Relaxed structures: SrSnO3/Ba0.5Ca0.5HfO3 on LaScO3(001)

Each layer is strained to the substrate's lattice, and an alloy is one ordered cell. In a superlattice, the layers' middles were held while the interfaces relaxed.

A superlattice of the two layers (Ba5Ca6Hf11O72Sn13Sr13), relaxed in r2SCAN:
120
Lattice="5.733 0 0 0 5.733 0 0 0 48.9917" pbc="T T T"
Hf 0.018 0.006 0.013
Sn 2.892 2.866 0.024
O 4.157 1.273 0.112
O 4.564 4.044 0.4
Ba 2.905 5.655 2.036
O 0.213 0.29 2.082
Ca 0.031 2.716 2.1
O 2.451 2.767 2.067
O 4.557 4.026 3.763
O 4.081 1.219 4.071
Hf 2.853 2.868 4.132
Hf 5.726 5.714 4.137
O 1.651 4.52 4.182
O 1.158 1.695 4.509
Ba 2.805 0.071 6.198
O 3.237 3.026 6.196
Ca 5.649 2.957 6.201
O 5.537 5.373 6.206
O 1.176 1.691 7.876
Hf 0 0 8.268
O 4.09 1.223 8.268
Hf 2.866 2.866 8.268
O 1.643 4.51 8.267
O 4.557 4.042 8.659
O 0.18 0.368 10.335
O 2.498 2.688 10.335
Ca 0.084 2.782 10.335
Ba 2.93 5.67 10.335
O 4.557 4.042 12.01
Hf 0 0 12.402
O 4.09 1.223 12.401
Hf 2.866 2.866 12.402
O 1.643 4.51 12.402
O 1.176 1.691 12.793
Ba 2.803 0.063 14.469
O 3.235 3.045 14.469
Ca 5.649 2.951 14.469
O 5.553 5.365 14.469
O 1.167 1.692 16.159
Hf 2.858 2.866 16.545
O 1.646 4.513 16.515
Hf 5.731 5.721 16.544
O 4.086 1.221 16.581
O 4.555 4.037 16.924
O 0.211 0.329 18.616
Ca 0.064 2.745 18.586
O 2.472 2.749 18.624
Ba 2.921 5.65 18.633
O 4.615 4.009 20.283
O 4.06 1.181 20.622
Hf 0.01 0.02 20.698
Hf 2.899 2.872 20.697
O 1.691 4.542 20.899
O 1.201 1.691 21.063
Sr 2.847 0.154 22.748
O 3.351 2.898 22.727
Ca 0.034 3.064 22.71
O 5.372 5.473 22.717
O 1.191 1.663 24.331
O 1.62 4.483 24.457
Sn 2.871 2.869 24.721
Sn 5.726 5.723 24.723
O 4.072 1.209 24.978
O 4.486 4.11 25.086
O 0.398 0.118 26.744
O 2.473 2.9 26.749
Sr 5.703 2.707 26.751
Sr 2.908 5.561 26.762
O 4.118 1.243 28.499
O 4.487 4.114 28.484
Sn 2.868 2.857 28.777
Sn 0.005 5.732 28.777
O 1.622 4.479 29.049
O 1.253 1.61 29.085
Sr 2.835 0.146 30.805
O 3.252 2.794 30.806
Sr 0.032 3.016 30.808
O 5.351 5.647 30.805
O 1.25 1.615 32.547
O 1.616 4.481 32.547
Sn 0 0 32.835
Sn 2.866 2.866 32.835
O 4.117 1.252 33.122
O 4.483 4.118 33.122
O 0.388 0.078 34.854
Sr 5.702 2.715 34.854
O 2.478 2.944 34.854
Sr 2.898 5.582 34.854
O 4.117 1.252 36.586
O 4.483 4.118 36.586
Sn 0 0 36.874
Sn 2.866 2.866 36.874
O 1.25 1.615 37.161
O 1.616 4.481 37.161
Sr 2.835 0.151 38.894
O 3.255 2.789 38.894
Sr 0.031 3.018 38.894
O 5.345 5.655 38.894
O 1.251 1.613 40.618
O 1.619 4.48 40.633
Sn 2.868 2.863 40.914
Sn 0.001 5.732 40.912
O 4.117 1.248 41.198
O 4.485 4.116 41.202
O 0.388 0.095 42.932
Sr 5.706 2.71 42.93
O 2.481 2.918 42.933
Sr 2.901 5.581 42.936
O 4.483 4.114 44.633
O 4.115 1.242 44.708
Sn 0.003 5.717 44.949
Sn 2.87 2.868 44.955
O 1.623 4.48 45.212
O 1.26 1.602 45.263
Sr 2.85 0.144 46.946
O 3.253 2.884 46.973
Sr 0.035 2.98 46.993
O 5.393 5.593 46.97
O 1.31 1.583 48.707
O 1.648 4.472 48.795
